Relaxed structures from a DFT study of CHNH2 adsorbed on W(110)

They can include metastable forms and reference structures, such as a clean host or a free molecule. Learned potentials proposed many of the starting structures, and made any amorphous part.

A slab (CH3NW64), relaxed in rev-vdW-DF2 with the first 32 atoms held:
69
Lattice="10.9878 0 0 -3.6626 10.3594 0 0 0 22.5" pbc="T T F"
W 0 0 6
W 2.747 0 6
W 5.494 0 6
W 8.241 0 6
W -0.916 2.59 6
W 1.831 2.59 6
W 4.578 2.59 6
W 7.325 2.59 6
W -1.831 5.18 6
W 0.916 5.18 6
W 3.663 5.18 6
W 6.41 5.18 6
W -2.747 7.769 6
W 0 7.769 6
W 2.747 7.769 6
W 5.494 7.769 6
W 0.916 1.295 8.243
W 3.663 1.295 8.243
W 6.41 1.295 8.243
W 9.156 1.295 8.243
W 0 3.885 8.243
W 2.747 3.885 8.243
W 5.494 3.885 8.243
W 8.241 3.885 8.243
W -0.916 6.475 8.243
W 1.831 6.475 8.243
W 4.578 6.475 8.243
W 7.325 6.475 8.243
W -1.831 9.064 8.243
W 0.916 9.064 8.243
W 3.663 9.064 8.243
W 6.41 9.064 8.243
W 2.738 0.011 10.502
W 5.488 0.01 10.497
W 8.24 0.002 10.486
W -0.906 2.583 10.49
W 1.848 2.585 10.497
W 4.598 2.6 10.463
W 7.33 2.59 10.486
W -1.827 5.176 10.489
W 0.914 5.179 10.488
W 3.662 5.18 10.49
W 6.414 5.184 10.493
W -2.743 7.758 10.48
W -0.002 7.768 10.489
W 2.747 7.771 10.49
W 5.492 7.768 10.489
W 7.324 10.348 10.476
W -0.002 3.909 12.646
W 2.754 3.893 12.645
W 5.492 3.865 12.649
W 6.393 9.058 12.643
W 0.872 1.303 12.718
W 3.681 1.298 12.732
W 6.407 1.288 12.662
W 9.148 1.29 12.65
W 8.244 3.882 12.657
W -0.91 6.484 12.663
W 1.839 6.473 12.667
W 4.583 6.467 12.663
W 7.337 6.476 12.653
W 0.97 9.028 12.65
W -1.832 9.053 12.674
W 3.672 9.058 12.665
C 2.335 0.415 14.177
H -1.164 9.772 14.68
N 1.317 1.196 14.886
H 1.659 2.045 15.342
H 0.676 0.663 15.483

A slab (CH3NW64), relaxed in rev-vdW-DF2 with the first 32 atoms held:
69
Lattice="10.9878 0 0 -3.6626 10.3594 0 0 0 22.5" pbc="T T F"
W 0 0 6
W 2.747 0 6
W 5.494 0 6
W 8.241 0 6
W -0.916 2.59 6
W 1.831 2.59 6
W 4.578 2.59 6
W 7.325 2.59 6
W -1.831 5.18 6
W 0.916 5.18 6
W 3.663 5.18 6
W 6.41 5.18 6
W -2.747 7.769 6
W 0 7.769 6
W 2.747 7.769 6
W 5.494 7.769 6
W 0.916 1.295 8.243
W 3.663 1.295 8.243
W 6.41 1.295 8.243
W 9.156 1.295 8.243
W 0 3.885 8.243
W 2.747 3.885 8.243
W 5.494 3.885 8.243
W 8.241 3.885 8.243
W -0.916 6.475 8.243
W 1.831 6.475 8.243
W 4.578 6.475 8.243
W 7.325 6.475 8.243
W -1.831 9.064 8.243
W 0.916 9.064 8.243
W 3.663 9.064 8.243
W 6.41 9.064 8.243
W 2.736 0.004 10.494
W 8.241 0 10.489
W -0.905 2.582 10.495
W 1.831 2.592 10.495
W 4.575 2.599 10.495
W 7.326 2.592 10.484
W -1.831 5.18 10.482
W 0.931 5.179 10.497
W 3.684 5.187 10.465
W 6.414 5.179 10.488
W -2.744 7.768 10.49
W -0.002 7.769 10.483
W 2.745 7.766 10.495
W 5.498 7.773 10.496
W 1.833 10.357 10.483
W 7.323 10.352 10.48
W 3.727 1.264 12.635
W 9.15 1.287 12.648
W 1.828 6.481 12.646
W 4.572 6.455 12.65
W 6.422 1.289 12.662
W -0.071 3.916 12.666
W 2.757 3.853 12.745
W 5.491 3.876 12.666
W 8.231 3.884 12.662
W -0.916 6.474 12.661
W 7.323 6.469 12.656
W -1.822 9.055 12.651
W 0.916 9.065 12.662
W 3.67 9.06 12.659
W 6.419 9.065 12.653
W 0.927 1.304 12.753
C 1.374 3.131 14.188
H 0.613 3.837 14.678
N 1.298 1.838 14.873
H 2.168 1.534 15.316
H 0.501 1.733 15.512

A slab (CH3NW64), relaxed in rev-vdW-DF2 with the first 32 atoms held:
69
Lattice="10.9878 0 0 -3.6626 10.3594 0 0 0 22.5" pbc="T T F"
W 0 0 6
W 2.747 0 6
W 5.494 0 6
W 8.241 0 6
W -0.916 2.59 6
W 1.831 2.59 6
W 4.578 2.59 6
W 7.325 2.59 6
W -1.831 5.18 6
W 0.916 5.18 6
W 3.663 5.18 6
W 6.41 5.18 6
W -2.747 7.769 6
W 0 7.769 6
W 2.747 7.769 6
W 5.494 7.769 6
W 0.916 1.295 8.243
W 3.663 1.295 8.243
W 6.41 1.295 8.243
W 9.156 1.295 8.243
W 0 3.885 8.243
W 2.747 3.885 8.243
W 5.494 3.885 8.243
W 8.241 3.885 8.243
W -0.916 6.475 8.243
W 1.831 6.475 8.243
W 4.578 6.475 8.243
W 7.325 6.475 8.243
W -1.831 9.064 8.243
W 0.916 9.064 8.243
W 3.663 9.064 8.243
W 6.41 9.064 8.243
W 0 0.002 10.493
W 2.748 0.001 10.482
W 5.493 0.002 10.487
W 8.24 0.001 10.496
W 1.825 2.588 10.491
W 4.578 2.592 10.485
W 7.323 2.591 10.489
W 10.061 2.59 10.479
W 0.918 5.177 10.499
W 3.651 5.187 10.499
W 6.408 5.178 10.483
W 9.156 5.175 10.491
W -2.748 7.771 10.484
W 0.008 7.769 10.492
W 2.744 7.779 10.482
W 5.494 7.77 10.489
W 0.916 1.282 12.634
W -0.98 6.517 12.641
W 4.591 6.478 12.636
W 3.659 1.288 12.659
W 6.409 1.3 12.657
W 9.155 1.302 12.657
W 2.806 3.836 12.711
W -0.015 3.924 12.7
W 5.499 3.888 12.663
W 8.247 3.896 12.662
W 1.799 6.497 12.746
W 7.313 6.478 12.662
W -1.834 9.068 12.663
W 0.91 9.066 12.655
W 3.658 9.071 12.654
W 6.4 9.071 12.658
C 1.516 4.664 14.162
H 0.638 4.105 14.667
N 1.791 5.892 14.888
H 2.684 5.9 15.387
H 1.027 6.273 15.459
